Relaxed surfaces of BaLa3Sr2Te6 (P-4m2)

Miller indices refer to the conventional cell with roughly a = 6.6 Å, c = 19.8 Å. A slab's termination, or an adsorbate's site, needn't be the most stable one. Unless it was free, the lattice is the bulk crystal's, which may come from another functional.

A (001) slab with Ba2Te2 beyond the crystal's formula (Ba4La6Sr4Te14), relaxed in r2SCAN+rVV10:
28
Lattice="6.599 0 0 0 6.599 0 0 0 35.7777" pbc="T T F"
Te 3.299 0 7.871
Ba 0 0 8.041
Ba 3.299 3.299 7.975
Te 0 3.299 8.127
Sr 3.299 0 11.293
Te 0 0 11.418
La 0 3.299 11.428
Te 3.299 3.299 11.369
Te 3.299 0 14.624
Te 0 3.299 14.645
Sr 3.299 3.299 14.63
La 0 0 14.685
Te 0 0 17.889
La 3.299 0 17.911
La 0 3.299 17.867
Te 3.299 3.299 17.889
La 0 0 21.093
Te 3.299 0 21.133
Sr 3.299 3.299 21.147
Te 0 3.299 21.154
La 3.299 0 24.349
Te 0 0 24.359
Te 3.299 3.299 24.409
Sr 0 3.299 24.485
Ba 0 0 27.736
Te 3.299 0 27.651
Ba 3.299 3.299 27.803
Te 0 3.299 27.907

A (001) slab with La4Sr2Te6 beyond the crystal's formula (Ba2La10Sr6Te18), relaxed in r2SCAN+rVV10:
36
Lattice="6.599 0 0 0 6.599 0 0 0 42.1296" pbc="T T F"
Te 3.299 0 7.802
Te 0 3.299 7.796
Sr 3.299 3.299 7.947
La 0 0 8.169
La 3.299 0 11.138
La 0 3.299 11.117
Te 0 0 11.217
Te 3.299 3.299 11.156
La 0 0 14.354
Te 3.299 0 14.422
Te 0 3.299 14.417
Sr 3.299 3.299 14.41
Te 0 0 17.623
La 3.299 0 17.676
Te 3.299 3.299 17.65
Sr 0 3.299 17.757
Te 3.299 0 20.983
Ba 0 0 21.065
Te 0 3.299 21.147
Ba 3.299 3.299 21.065
Sr 3.299 0 24.373
Te 0 0 24.506
La 0 3.299 24.453
Te 3.299 3.299 24.48
Te 3.299 0 27.713
Te 0 3.299 27.708
Sr 3.299 3.299 27.719
La 0 0 27.776
Te 0 0 30.913
La 3.299 0 31.012
La 0 3.299 30.991
Te 3.299 3.299 30.974
La 0 0 33.961
Sr 3.299 3.299 34.182
Te 3.299 0 34.333
Te 0 3.299 34.328

A (001) slab with La2Te2 beyond the crystal's formula (Ba2La8Sr4Te14), relaxed in r2SCAN+rVV10:
28
Lattice="6.599 0 0 0 6.599 0 0 0 35.6662" pbc="T T F"
Te 0 0 7.747
Te 3.299 3.299 7.768
La 3.299 0 8.136
La 0 3.299 8.137
La 0 0 11.059
Sr 3.299 3.299 11.113
Te 3.299 0 11.237
Te 0 3.299 11.265
Te 0 0 14.386
La 3.299 0 14.409
Te 3.299 3.299 14.404
Sr 0 3.299 14.533
Te 3.299 0 17.723
Ba 0 0 17.833
Ba 3.299 3.299 17.833
Te 0 3.299 17.943
Sr 3.299 0 21.134
Te 0 0 21.281
La 0 3.299 21.257
Te 3.299 3.299 21.263
Te 3.299 0 24.402
Te 0 3.299 24.429
La 0 0 24.608
Sr 3.299 3.299 24.553
La 3.299 0 27.529
La 0 3.299 27.531
Te 0 0 27.919
Te 3.299 3.299 27.898

A (001) slab with Ba5La3Te10 beyond the crystal's formula (Ba12La24Sr14Te52), relaxed in r2SCAN+rVV10:
102
Lattice="9.3324 0 0 0 9.3324 0 0 0 55.5825" pbc="T T F"
Te 6.999 2.333 6.794
Te 2.333 6.999 7.795
Ba 4.731 0.065 7.881
Ba 9.268 4.602 7.881
Ba 9.251 0.081 7.975
Ba 4.748 4.585 7.975
Te 2.333 2.333 8.233
Te 6.999 6.999 8.233
Sr 2.333 6.999 11.202
Te 4.68 0.014 11.325
Te 9.318 4.652 11.325
Te 9.313 0.02 11.429
La 2.333 2.333 11.423
Te 4.686 4.647 11.429
La 6.999 6.999 11.423
Sr 4.684 0.018 14.57
Te 2.333 2.333 14.646
Sr 9.315 4.648 14.57
Te 2.333 6.999 14.622
Te 6.999 6.999 14.646
La 9.311 0.021 14.679
Te 6.999 2.333 14.661
La 4.687 4.645 14.679
Te 0.001 -0.001 17.88
La 2.333 2.333 17.883
La 6.999 2.333 17.91
Te 0.003 4.669 17.863
Te 4.665 4.667 17.88
La 2.333 6.999 17.904
La 6.999 6.999 17.883
Te 4.664 9.33 17.863
La 0 0 21.071
Sr 4.666 0 21.129
Sr 0 4.666 21.129
La 4.666 4.666 21.071
Te 2.333 6.999 21.148
Te 2.333 2.333 21.159
Te 6.999 2.333 21.159
Te 6.999 6.999 21.159
Te 0 0 24.348
Te 4.666 4.666 24.348
Te 4.666 0 24.375
La 6.999 2.333 24.391
Te 0 4.666 24.375
La 2.333 6.999 24.386
Sr 2.333 2.333 24.486
Sr 6.999 6.999 24.485
Te 6.999 2.333 27.708
Te 2.333 6.999 27.704
Ba 0 0 27.791
Ba 4.666 0 27.791
Ba 0 4.666 27.791
Ba 4.666 4.666 27.791
Te 2.333 2.333 27.879
Te 6.999 6.999 27.874
Sr 6.999 2.333 31.098
Sr 2.333 6.999 31.096
Te 0 0 31.234
Te 4.666 0 31.207
La 2.333 2.333 31.197
Te 0 4.666 31.207
Te 4.666 4.666 31.234
La 6.999 6.999 31.192
Te 2.333 2.333 34.434
Te 6.999 2.333 34.424
Te 2.333 6.999 34.423
Te 6.999 6.999 34.423
La 0 0 34.511
Sr 4.666 0 34.453
Sr 0 4.666 34.453
La 4.666 4.667 34.511
Te 0.001 0.001 37.703
Te 4.664 0.003 37.72
La 2.333 2.333 37.678
La 6.999 2.333 37.7
Te 0.003 4.664 37.72
Te 4.665 4.665 37.703
La 2.333 6.999 37.7
La 6.999 6.999 37.672
Te 6.999 2.333 40.937
La 4.687 4.687 40.903
Te 2.333 6.999 40.937
Te 6.999 6.999 40.921
La 9.311 9.311 40.903
Te 2.333 2.333 40.961
Sr 9.315 4.684 41.012
Sr 4.684 9.315 41.012
La 6.999 2.333 44.16
Te 4.686 4.686 44.154
La 2.333 6.999 44.16
Te 9.313 9.313 44.154
Te 9.318 4.68 44.257
Te 4.68 9.318 44.257
Sr 2.333 2.333 44.38
Te 6.999 2.333 47.349
Te 2.333 6.999 47.349
Ba 4.748 4.748 47.608
Ba 9.251 9.251 47.608
Ba 9.268 4.731 47.702
Ba 4.731 9.268 47.702
Te 2.333 2.333 47.787
Te 6.999 6.999 48.788

A (001) slab with Ba2Te4 beyond the crystal's formula (Ba6La12Sr8Te28), relaxed in r2SCAN+rVV10:
54
Lattice="9.3324 0 0 0 9.3324 0 0 0 35.7777" pbc="T T F"
Ba 4.666 0 7.74
Ba 0 4.666 7.74
Te 7.033 2.299 7.883
Ba 4.666 4.666 7.905
Te 2.299 7.033 7.883
Te 2.277 2.277 8.267
Te 7.055 7.055 8.267
Sr 7.029 2.304 11.093
Sr 2.304 7.029 11.093
Te 4.666 0 11.34
La 2.307 2.307 11.305
Te 0 4.666 11.34
La 7.025 7.025 11.305
Te 4.666 4.666 11.449
Te 0 0 11.509
Sr 4.666 0 14.61
Te 2.335 2.335 14.625
Te 6.997 2.336 14.584
Sr 0 4.666 14.61
Te 2.336 6.997 14.584
Te 6.998 6.998 14.625
La 0 0 14.744
La 4.666 4.666 14.725
Te 0 0 17.903
Te 4.666 0 17.889
La 2.333 2.333 17.904
La 6.999 2.333 17.873
Te 0 4.666 17.889
Te 4.666 4.666 17.875
La 2.333 6.999 17.873
La 6.999 6.999 17.904
La 4.666 4.666 21.034
La 0 0 21.053
Sr 4.666 0 21.168
Te 2.331 2.331 21.194
Te 7.001 2.332 21.153
Sr 0 4.666 21.168
Te 2.332 7.001 21.153
Te 7.002 7.002 21.194
Te 0 0 24.329
Te 4.666 4.666 24.268
Te 4.666 0 24.438
Te 0 4.666 24.438
La 6.973 2.359 24.472
La 2.359 6.973 24.472
Sr 2.362 2.362 24.685
Sr 6.97 6.97 24.685
Te 6.943 2.389 27.51
Te 2.389 6.943 27.51
Ba 0 0 27.873
Te 2.367 2.367 27.895
Te 6.965 6.965 27.895
Ba 4.666 0 28.037
Ba 0 4.666 28.037
